Relaxed structures from a DFT study of S on As's site at the Ga core of the Lomer edge dislocation in GaAs (F-43m)

They can include metastable forms and reference structures, such as a clean host or a free molecule. Learned potentials proposed many of the starting structures, and made any amorphous part.

The defect in the dipole's cell (As279Ga280S, charge +1), relaxed in r2SCAN:
560
Lattice="19.9079 -20.1493 -2.0116 19.9108 20.1493 1.9971 0 0 16.0337" pbc="T T T"
Ga 19.949 -18.002 -0.007
As 22.044 -16.565 -0.008
As 18.072 -16.51 -0.008
Ga 24.434 -12.287 -0.008
Ga 20.44 -12.25 -0.008
Ga 16.54 -12.132 -0.012
Ga 12.632 -11.979 -0.007
As 26.512 -10.886 -0.01
As 18.531 -10.753 -0.007
As 22.454 -10.815 -0.009
As 10.615 -10.675 -0.002
As 14.629 -10.663 -0.016
Ga 8.618 -6.674 0.01
Ga 12.612 -6.674 0.008
Ga 16.508 -6.565 -0.002
Ga 20.373 -6.477 -0.007
Ga 24.38 -6.47 -0.009
Ga 28.469 -6.379 -0.01
Ga 32.581 -6.379 -0.012
As 10.615 -5.383 -0.007
As 6.718 -5.224 0.003
As 14.512 -5.224 0.001
As 18.36 -5.036 -0.006
As 22.321 -5.027 -0.008
As 26.357 -4.975 -0.01
As 34.692 -4.975 -0.012
As 30.525 -4.855 -0.011
Ga 9.399 -1.256 -0.015
Ga 11.832 -1.256 -0.014
Ga 5.549 -0.82 0.002
Ga 15.681 -0.819 -0.003
Ga 1.537 -0.742 0
Ga 19.694 -0.742 -0.007
Ga 23.728 -0.699 -0.009
Ga 37.322 -0.699 -0.014
Ga 27.818 -0.621 -0.01
Ga 33.232 -0.621 -0.012
As 19.551 -19.401 1.998
Ga 18.29 -15.091 1.994
Ga 22.258 -15.142 1.996
As 20.329 -13.672 1.996
As 24.35 -13.744 1.995
As 16.473 -13.511 1.994
Ga 18.536 -9.361 1.998
Ga 22.458 -9.369 1.995
Ga 26.502 -9.395 1.994
Ga 10.615 -9.332 2.001
Ga 14.632 -9.332 1.999
As 8.605 -8.02 2.006
As 12.625 -8.019 2.004
As 16.582 -7.934 2
As 20.474 -7.901 1.997
As 24.466 -7.93 1.995
As 28.512 -7.876 1.994
Ga 10.615 -4.023 1.999
Ga 6.838 -3.859 2.006
Ga 14.394 -3.859 2.005
Ga 18.167 -3.624 1.998
Ga 22.134 -3.596 1.996
Ga 26.222 -3.52 1.994
Ga 34.829 -3.52 1.992
Ga 30.525 -3.361 1.993
As 8.788 -2.515 1.997
As 12.442 -2.516 1.998
As 5.115 -2.213 2.004
As 16.116 -2.212 1.999
As 20.053 -2.146 1.998
As 24.06 -2.117 1.996
As 36.99 -2.117 1.991
As 28.223 -2.023 1.994
As 32.827 -2.022 1.992
Ga 8.189 1.901 1.998
Ga 13.043 1.902 1.996
Ga 4.054 2.098 2.004
Ga 17.179 2.099 1.997
Ga 21.191 2.147 1.996
Ga 25.128 2.205 1.996
Ga 35.924 2.206 1.99
Ga 28.792 2.68 1.994
Ga 32.26 2.682 1.993
As 10.616 3.103 1.999
As 6.245 3.459 1.999
As 14.987 3.459 1.996
As 19.096 3.584 1.997
As 23.068 3.639 1.996
As 26.77 3.932 1.995
As 34.282 3.934 1.992
As 30.526 4.277 1.994
Ga 8.601 7.717 2.001
Ga 12.632 7.717 2
Ga 16.707 7.862 1.999
Ga 20.702 7.899 1.996
Ga 24.602 8.017 1.989
Ga 28.509 8.17 1.992
As 10.617 9.242 2.001
As 14.629 9.263 1.999
As 18.687 9.334 1.998
As 22.61 9.397 1.995
As 26.512 9.485 1.985
Ga 24.634 13.585 1.998
Ga 16.762 13.679 1.999
Ga 20.768 13.672 1.998
As 18.821 15.122 1.998
As 22.781 15.112 1.998
Ga 19.947 -17.999 4.001
As 22.043 -16.564 4
As 18.071 -16.505 4.001
Ga 20.443 -12.25 4.001
Ga 24.435 -12.287 3.998
Ga 16.547 -12.141 4.002
Ga 12.632 -11.978 4.003
As 26.512 -10.886 3.998
As 18.534 -10.754 4.002
As 22.456 -10.815 3.999
As 10.615 -10.674 4.004
As 14.639 -10.678 4.003
Ga 8.629 -6.671 4.005
Ga 12.601 -6.67 4.003
Ga 16.505 -6.563 4.003
Ga 20.373 -6.477 4
Ga 24.381 -6.47 3.999
Ga 28.469 -6.379 3.998
Ga 32.581 -6.379 3.997
As 10.615 -5.364 4.004
As 6.722 -5.225 4.005
As 14.508 -5.225 4.003
As 18.36 -5.037 4.001
As 22.321 -5.028 4
As 26.358 -4.975 3.998
As 34.692 -4.976 3.996
As 30.525 -4.855 3.997
Ga 9.399 -1.238 4.004
Ga 11.832 -1.238 4.004
Ga 5.549 -0.82 4.007
Ga 15.682 -0.819 4.002
Ga 1.536 -0.74 4.008
Ga 19.695 -0.74 4.002
Ga 23.729 -0.698 4
Ga 37.322 -0.697 3.995
Ga 27.818 -0.62 3.999
Ga 33.232 -0.62 3.997
As 7.748 0.525 4.006
As 13.482 0.526 4.003
As 3.674 0.696 4.008
As 17.557 0.696 4.001
As 21.588 0.748 4.001
As 25.623 0.819 4.001
As 35.429 0.82 3.995
As 29.283 1.344 3.999
As 31.77 1.347 3.997
Ga 10.616 4.631 4.004
Ga 6.408 4.902 4.006
Ga 14.825 4.902 4.003
Ga 18.883 5.007 4.001
Ga 22.852 5.058 3.998
Ga 26.679 5.306 3.998
Ga 34.374 5.307 3.995
Ga 30.526 5.579 3.996
As 8.583 6.21 4.005
As 12.65 6.21 4.004
As 16.79 6.405 4.002
As 20.812 6.476 4.001
As 24.668 6.637 3.994
As 28.516 6.839 3.997
As 32.536 6.839 3.996
Ga 10.617 10.747 4.005
Ga 14.64 10.754 4.003
Ga 18.683 10.779 4.002
Ga 22.606 10.788 4
Ga 26.509 10.816 3.999
As 16.676 12.219 4.003
As 20.667 12.248 4.001
As 24.559 12.216 4
As 12.63 12.273 4.004
Ga 22.975 16.525 4.002
Ga 19.008 16.553 4.002
As 21.089 18.003 4.001
As 19.552 -19.401 6.005
Ga 18.289 -15.09 6.008
Ga 22.258 -15.141 6.005
As 20.328 -13.672 6.005
As 24.347 -13.74 6.003
As 16.473 -13.511 6.012
Ga 18.536 -9.361 6.006
Ga 22.458 -9.369 6.003
Ga 26.502 -9.395 6.002
Ga 10.615 -9.332 6.007
Ga 14.632 -9.332 6.006
As 8.604 -8.02 6.005
As 12.625 -8.019 6.003
As 16.582 -7.934 6.005
As 20.474 -7.901 6.004
As 24.466 -7.93 6.003
As 28.512 -7.876 6.002
Ga 10.615 -4.023 6.009
Ga 6.838 -3.86 6.004
Ga 14.394 -3.859 6.002
Ga 18.167 -3.624 6.004
Ga 22.134 -3.596 6.004
Ga 26.222 -3.52 6.002
Ga 34.829 -3.52 6
Ga 30.525 -3.361 6.001
As 8.788 -2.515 6.011
As 12.442 -2.516 6.011
As 5.115 -2.213 6.01
As 16.116 -2.212 6.005
As 20.053 -2.146 6.005
As 24.06 -2.117 6.004
As 36.99 -2.117 5.999
As 28.223 -2.023 6.002
As 32.827 -2.023 6.001
Ga 8.189 1.902 6.013
Ga 13.043 1.902 6.011
Ga 4.053 2.099 6.012
Ga 17.179 2.099 6.005
Ga 21.193 2.15 6.005
Ga 25.129 2.208 6.004
Ga 35.923 2.209 5.999
Ga 28.793 2.683 6.002
Ga 32.26 2.685 6.001
As 10.616 3.103 6.01
As 6.245 3.46 6.013
As 14.987 3.459 6.01
As 19.097 3.585 6.006
As 23.07 3.643 6.005
As 26.77 3.935 6.003
As 34.282 3.936 6
As 30.526 4.281 6.001
Ga 8.601 7.717 6.009
Ga 12.632 7.717 6.008
Ga 16.706 7.861 6.006
Ga 20.699 7.898 6.005
Ga 24.594 8.007 6.003
Ga 28.509 8.171 6.002
As 10.617 9.242 6.008
As 14.629 9.263 6.007
As 18.685 9.333 6.006
As 22.608 9.395 6.004
As 26.502 9.471 6.003
Ga 24.637 13.586 6.003
Ga 16.762 13.679 6.007
Ga 20.768 13.672 6.006
As 18.82 15.122 6.006
As 22.781 15.112 6.005
Ga 19.949 -18.002 8.01
As 22.043 -16.565 8.009
As 18.072 -16.509 8.01
Ga 24.433 -12.285 8.008
Ga 20.44 -12.25 8.01
Ga 16.539 -12.132 8.017
Ga 12.632 -11.979 8.013
As 26.511 -10.885 8.007
As 18.531 -10.752 8.011
As 22.453 -10.814 8.008
As 10.615 -10.675 8.011
As 14.628 -10.663 8.021
Ga 8.618 -6.675 8
Ga 12.612 -6.674 7.999
Ga 16.508 -6.565 8.007
Ga 20.373 -6.477 8.008
Ga 24.38 -6.47 8.007
Ga 28.469 -6.379 8.006
Ga 32.581 -6.379 8.005
As 10.615 -5.384 8.014
As 6.718 -5.224 8.007
As 14.512 -5.224 8.005
As 18.36 -5.036 8.008
As 22.321 -5.028 8.008
As 26.357 -4.976 8.007
As 34.692 -4.976 8.005
As 30.525 -4.855 8.005
Ga 9.399 -1.255 8.023
Ga 11.832 -1.256 8.023
Ga 5.549 -0.82 8.012
Ga 15.682 -0.819 8.007
Ga 1.537 -0.741 8.015
Ga 19.695 -0.741 8.009
Ga 23.728 -0.698 8.008
Ga 37.322 -0.698 8.003
Ga 27.818 -0.62 8.006
Ga 33.232 -0.62 8.004
As 7.754 0.516 8.022
As 13.477 0.516 8.019
As 3.674 0.696 8.016
As 17.556 0.697 8.009
As 21.587 0.748 8.008
As 25.622 0.818 8.008
As 35.429 0.82 8.003
As 29.283 1.344 8.005
As 31.771 1.346 8.004
Ga 10.616 4.634 8.012
Ga 6.405 4.909 8.014
Ga 14.828 4.909 8.011
Ga 18.883 5.008 8.01
Ga 22.853 5.058 8.011
Ga 26.679 5.306 8.008
Ga 34.373 5.308 8.005
Ga 30.526 5.579 8.007
As 8.582 6.212 8.014
As 12.65 6.212 8.012
As 16.793 6.409 8.011
As 20.813 6.477 8.01
As 24.668 6.638 8.012
As 28.516 6.839 8.007
As 32.536 6.84 8.005
Ga 10.617 10.747 8.013
Ga 14.64 10.754 8.012
Ga 18.683 10.779 8.01
Ga 22.606 10.788 8.008
Ga 26.509 10.816 8.006
As 16.676 12.219 8.011
As 20.667 12.248 8.009
As 24.559 12.216 8.006
As 12.63 12.273 8.012
Ga 22.975 16.525 8.008
Ga 19.008 16.553 8.01
As 21.089 18.003 8.009
As 19.552 -19.402 10.014
Ga 18.291 -15.094 10.014
Ga 22.258 -15.142 10.013
As 20.328 -13.673 10.013
As 24.347 -13.739 10.012
As 16.474 -13.516 10.016
Ga 18.532 -9.362 10.015
Ga 22.456 -9.368 10.013
Ga 26.501 -9.395 10.011
Ga 10.615 -9.347 10.018
Ga 14.621 -9.317 10.029
As 8.629 -7.998 10.019
As 12.6 -7.997 10.018
As 16.578 -7.93 10.014
As 20.47 -7.899 10.014
As 24.464 -7.93 10.011
As 28.511 -7.876 10.01
Ga 10.615 -4.024 9.988
Ga 6.823 -3.862 10.004
Ga 14.408 -3.862 10.003
Ga 18.166 -3.625 10.012
Ga 22.132 -3.597 10.012
Ga 26.221 -3.521 10.011
Ga 34.829 -3.521 10.009
Ga 30.525 -3.362 10.01
As 8.784 -2.533 10.043
As 12.446 -2.534 10.044
As 5.111 -2.208 10.018
As 16.119 -2.208 10.013
As 20.051 -2.146 10.014
As 24.059 -2.117 10.012
As 36.991 -2.117 10.007
As 28.222 -2.023 10.011
As 32.827 -2.023 10.009
Ga 8.186 1.913 10.017
Ga 13.046 1.913 10.014
Ga 4.053 2.099 10.02
Ga 17.179 2.1 10.013
Ga 21.192 2.147 10.013
Ga 25.128 2.205 10.013
Ga 35.924 2.207 10.007
Ga 28.793 2.68 10.01
Ga 32.26 2.682 10.009
As 10.616 3.107 10.018
As 6.241 3.466 10.018
As 14.99 3.465 10.016
As 19.097 3.585 10.014
As 23.069 3.639 10.014
As 26.77 3.932 10.01
As 34.282 3.934 10.008
As 30.526 4.278 10.009
Ga 8.601 7.718 10.018
Ga 12.632 7.718 10.016
Ga 16.708 7.863 10.015
Ga 20.702 7.899 10.014
Ga 24.602 8.017 10.018
Ga 28.509 8.17 10.012
As 10.616 9.242 10.017
As 14.63 9.264 10.016
As 18.688 9.335 10.015
As 22.61 9.397 10.013
As 26.512 9.485 10.021
Ga 24.634 13.584 10.008
Ga 16.762 13.679 10.015
Ga 20.768 13.671 10.013
As 18.821 15.122 10.014
As 22.781 15.112 10.012
Ga 19.949 -18.002 12.018
As 22.043 -16.565 12.017
As 18.072 -16.51 12.018
Ga 20.442 -12.251 12.018
Ga 24.434 -12.286 12.016
Ga 16.546 -12.14 12.019
Ga 12.633 -11.986 12.02
As 26.511 -10.885 12.015
As 18.532 -10.754 12.019
As 22.454 -10.814 12.016
As 10.615 -10.683 12.021
As 14.634 -10.676 12.019
Ga 8.626 -6.666 12.022
Ga 12.604 -6.665 12.02
Ga 16.488 -6.57 12.019
Ga 20.361 -6.477 12.017
Ga 24.375 -6.47 12.016
Ga 28.467 -6.379 12.015
Ga 32.583 -6.379 12.014
S 10.615 -5.37 12.02
As 6.739 -5.205 12.022
As 14.492 -5.205 12.02
As 18.341 -5.036 12.018
As 22.312 -5.028 12.017
As 26.354 -4.976 12.015
As 34.695 -4.976 12.013
As 30.525 -4.855 12.014
Ga 9.399 -1.221 12.021
Ga 11.832 -1.221 12.021
Ga 5.547 -0.819 12.024
Ga 15.683 -0.818 12.019
Ga 1.536 -0.741 12.025
Ga 19.695 -0.741 12.018
Ga 23.728 -0.699 12.016
Ga 37.322 -0.698 12.012
Ga 27.818 -0.621 12.015
Ga 33.232 -0.621 12.013
As 7.743 0.533 12.023
As 13.487 0.533 12.02
As 3.674 0.697 12.025
As 17.557 0.697 12.018
As 21.587 0.747 12.017
As 25.622 0.817 12.017
As 35.429 0.819 12.011
As 29.283 1.342 12.014
As 31.77 1.345 12.013
Ga 10.616 4.636 12.021
Ga 6.405 4.91 12.023
Ga 14.828 4.909 12.02
Ga 18.883 5.008 12.018
Ga 22.85 5.054 12.017
Ga 26.678 5.303 12.015
Ga 34.374 5.304 12.013
Ga 30.526 5.574 12.014
As 8.582 6.213 12.022
As 12.651 6.213 12.021
As 16.793 6.409 12.02
As 20.813 6.476 12.018
As 24.667 6.632 12.016
As 28.516 6.834 12.014
As 32.536 6.835 12.012
Ga 10.617 10.747 12.022
Ga 14.641 10.754 12.02
Ga 18.686 10.78 12.02
Ga 22.609 10.788 12.018
Ga 26.52 10.831 12.029
As 16.678 12.219 12.02
As 20.671 12.249 12.018
As 24.564 12.219 12.015
As 12.63 12.273 12.021
Ga 22.975 16.524 12.015
Ga 19.009 16.553 12.018
As 21.09 18.003 12.018
As 19.553 -19.403 14.022
Ga 18.291 -15.094 14.022
Ga 22.258 -15.142 14.021
As 20.329 -13.673 14.021
As 24.348 -13.74 14.02
As 16.474 -13.516 14.023
Ga 18.532 -9.362 14.022
Ga 22.456 -9.369 14.02
Ga 26.501 -9.395 14.02
Ga 10.615 -9.347 14.024
Ga 14.622 -9.317 14.01
As 8.629 -7.998 14.025
As 12.601 -7.998 14.023
As 16.578 -7.93 14.025
As 20.47 -7.9 14.022
As 24.464 -7.93 14.02
As 28.511 -7.876 14.019
Ga 6.823 -3.862 14.039
Ga 14.408 -3.862 14.038
Ga 18.166 -3.625 14.024
Ga 22.132 -3.597 14.021
Ga 26.221 -3.521 14.019
Ga 34.83 -3.521 14.017
Ga 30.525 -3.362 14.018
As 8.784 -2.533 13.998
As 12.446 -2.534 13.999
As 5.112 -2.208 14.029
As 16.119 -2.207 14.024
As 20.051 -2.147 14.022
As 24.059 -2.118 14.021
As 36.991 -2.117 14.016
As 28.222 -2.023 14.019
As 32.828 -2.023 14.017
Ga 8.186 1.913 14.029
Ga 13.046 1.913 14.025
Ga 4.053 2.099 14.029
Ga 17.179 2.1 14.023
Ga 21.192 2.147 14.021
Ga 25.128 2.205 14.021
Ga 35.924 2.206 14.016
Ga 28.793 2.679 14.019
Ga 32.26 2.681 14.018
As 10.616 3.107 14.025
As 6.241 3.466 14.027
As 14.99 3.465 14.024
As 19.097 3.584 14.022
As 23.069 3.639 14.022
As 26.77 3.931 14.019
As 34.282 3.933 14.017
As 30.526 4.277 14.018
Ga 8.601 7.718 14.026
Ga 12.632 7.718 14.025
Ga 16.708 7.863 14.024
Ga 20.7 7.898 14.022
Ga 24.595 8.008 14.02
Ga 28.508 8.162 14.019
As 10.617 9.242 14.026
As 14.63 9.264 14.025
As 18.687 9.334 14.023
As 22.609 9.395 14.021
As 26.507 9.472 14.02
Ga 24.653 13.579 14.02
Ga 16.767 13.679 14.024
Ga 20.78 13.672 14.022
As 18.829 15.121 14.023
As 22.8 15.112 14.021
Ga 10.615 -4.024 14.053
As 7.754 0.516 16.023
As 13.476 0.516 16.02
As 3.675 0.696 16.033
As 17.556 0.696 16.026
As 21.587 0.746 16.025
As 25.622 0.817 16.025
As 35.429 0.819 16.02
As 29.283 1.343 16.023
As 31.77 1.345 16.022
Ga 10.616 4.634 16.03
Ga 6.405 4.909 16.032
Ga 14.828 4.908 16.029
Ga 18.883 5.007 16.027
Ga 22.85 5.054 16.026
Ga 26.678 5.303 16.024
Ga 34.374 5.304 16.021
Ga 30.526 5.574 16.023
As 8.582 6.212 16.03
As 12.65 6.212 16.029
As 16.793 6.409 16.028
As 20.813 6.476 16.026
As 24.667 6.632 16.024
As 28.516 6.834 16.024
As 32.536 6.835 16.023
Ga 10.617 10.747 16.03
Ga 14.641 10.754 16.029
Ga 18.686 10.78 16.027
Ga 22.609 10.788 16.024
Ga 26.52 10.831 16.01
As 16.678 12.219 16.028
As 20.671 12.249 16.026
As 24.564 12.219 16.025
As 12.63 12.273 16.03
Ga 22.975 16.523 16.028
Ga 19.01 16.552 16.027
As 21.091 18.002 16.026
